Relaxed structures: P42/mnm MgF2(110) on F-43m BeSe(110)

3 cells of MgF2(110) on 3 of BeSe(110), with [1-10] along [1-1-2]; the film is strained by −1.7% and −2.6% in the plane and +0.8% along its normal. The learned potential PET-MAD placed the film on the substrate, for up to three pairs of terminations. DFT then relaxed up to 6 Å on each side of the interface, with the rest of the substrate held and the rest of the film rigid, and the same atoms of each slab alone.

The strained slab of P42/mnm MgF2(110) alone (72 F and 36 Mg atoms), relaxed in r2SCAN+rVV10:
108
Lattice="3.6455 5.1555 0 -7.291 5.1555 0 0 0 33.6" pbc="T T F"
F 1.994 3.714 7.265
F -0.435 5.435 7.265
F -2.865 7.153 7.265
F -0.43 2.865 8.349
F -2.86 4.583 8.348
F -5.29 6.302 8.349
Mg 0.707 4.472 8.413
Mg -1.724 6.19 8.414
Mg -4.154 7.909 8.414
F 1.83 6.058 8.647
F -0.602 7.777 8.649
F -3.032 9.496 8.648
Mg 0.103 1.04 8.708
Mg -2.329 2.757 8.707
Mg -4.759 4.475 8.707
F 1.864 3.531 9.848
F -0.567 5.249 9.848
F -2.997 6.967 9.848
F 0.15 1.107 10.617
F -2.28 2.825 10.616
F -4.711 4.544 10.616
Mg 1.93 3.625 11.828
Mg -0.5 5.343 11.828
F 1.445 5.517 11.827
Mg -2.93 7.062 11.829
F -0.985 7.235 11.827
F -3.415 8.954 11.827
Mg -1.099 1.919 11.925
F 0 3.472 11.924
Mg -3.529 3.637 11.925
F -2.431 5.19 11.924
Mg -5.959 5.356 11.925
F -4.861 6.909 11.924
F 0.107 1.047 13.19
F -2.323 2.765 13.19
F -4.753 4.484 13.19
F 1.93 3.625 13.865
F -0.5 5.344 13.865
F -2.931 7.062 13.865
Mg 0.107 1.048 15.162
Mg -2.323 2.766 15.162
F -0.386 2.925 15.162
Mg -4.753 4.485 15.162
Mg 0.715 4.485 15.162
F -2.816 4.643 15.162
F 1.816 6.045 15.163
Mg -1.715 6.203 15.162
F -5.246 6.362 15.162
F -0.615 7.763 15.163
Mg -4.145 7.922 15.162
F -3.045 9.482 15.163
F 1.93 3.624 16.459
F -0.5 5.343 16.459
F -2.93 7.061 16.459
F 0.107 1.048 17.134
F -2.323 2.766 17.134
F -4.754 4.485 17.134
Mg -1.107 1.907 18.431
F -0.007 3.467 18.432
Mg -3.538 3.626 18.431
Mg 1.93 3.626 18.431
F -2.438 5.185 18.432
Mg -5.968 5.344 18.431
Mg -0.5 5.344 18.431
F 1.437 5.503 18.431
F -4.868 6.904 18.432
Mg -2.93 7.063 18.431
F -0.993 7.221 18.431
F -3.424 8.94 18.431
F 0.107 1.047 19.729
F -2.323 2.765 19.729
F -4.753 4.484 19.729
F 1.93 3.625 20.404
F -0.5 5.344 20.404
F -2.931 7.062 20.404
F -0.384 2.93 21.72
Mg 0.716 4.485 21.664
F -2.814 4.649 21.72
F 1.814 6.04 21.712
Mg -1.715 6.204 21.664
F -5.244 6.367 21.72
F -0.616 7.758 21.712
Mg -4.145 7.922 21.664
F -3.047 9.477 21.712
Mg 0.107 1.047 21.758
Mg -2.323 2.766 21.758
Mg -4.754 4.484 21.758
F 1.935 3.63 22.975
F -0.496 5.349 22.975
F -2.926 7.067 22.975
F 0.102 1.04 23.741
F -2.328 2.758 23.741
F -4.758 4.477 23.741
Mg 1.93 3.623 24.876
Mg -0.5 5.342 24.876
Mg -2.93 7.061 24.876
F 0.019 3.499 25.094
F -2.411 5.218 25.094
F 1.41 5.464 25.125
F -4.841 6.936 25.094
F -1.021 7.183 25.125
F -3.451 8.901 25.125
Mg -1.108 1.905 25.166
Mg -3.539 3.624 25.166
Mg -5.969 5.342 25.166
F 0.115 1.056 26.335
F -2.315 2.775 26.335
F -4.746 4.493 26.335
